Relaxed crystal structures

LaZn3As3 (Pnma), relaxed in r2SCAN:
{"group": "Pnma", "cell": {"a": 12.613, "b": 4.1, "c": 11.563}, "sites": [["La", "4c", 0.1622, 0.25, 0.0602], ["Zn", "4c", 0.0511, 0.25, 0.7655], ["Zn", "4c", 0.2211, 0.25, 0.3485], ["Zn", "4c", 0.4339, 0.25, 0.9643], ["As", "4c", 0.138, 0.25, 0.5664], ["As", "4c", 0.3543, 0.25, 0.7634], ["As", "4c", 0.4139, 0.25, 0.382]]}

K2Zn5As4 (Cmcm), relaxed in r2SCAN:
{"group": "Cmcm", "cell": {"a": 11.55, "b": 7.048, "c": 11.606}, "sites": [["K", "8e", 0.2146, 0, 0], ["Zn", "4c", 0, 0.0088, 0.25], ["Zn", "8f", 0, 0.3455, 0.6081], ["Zn", "8g", 0.1436, 0.3889, 0.25], ["As", "8f", 0, 0.2774, 0.0988], ["As", "8g", 0.158, 0.7592, 0.25]]}

Cs2Zn3S4 (Ibam), relaxed in r2SCAN:
{"group": "Ibam", "cell": {"a": 5.832, "b": 11.343, "c": 14.01}, "sites": [["Cs", "8j", 0.2343, 0.3794, 0], ["Zn", "4a", 0, 0, 0.25], ["Zn", "8g", 0, 0.2743, 0.25], ["S", "16k", 0.2204, 0.1334, 0.1576]]}

SrZn2As2 (Pnma), relaxed in r2SCAN:
{"group": "Pnma", "cell": {"a": 9.914, "b": 4.136, "c": 10.709}, "sites": [["Sr", "4c", 0.2503, 0.25, 0.3176], ["Zn", "4c", 0.0541, 0.25, 0.6103], ["Zn", "4c", 0.0912, 0.25, 0.0492], ["As", "4c", 0.3401, 0.25, 0.0313], ["As", "4c", 0.4792, 0.25, 0.6681]]}
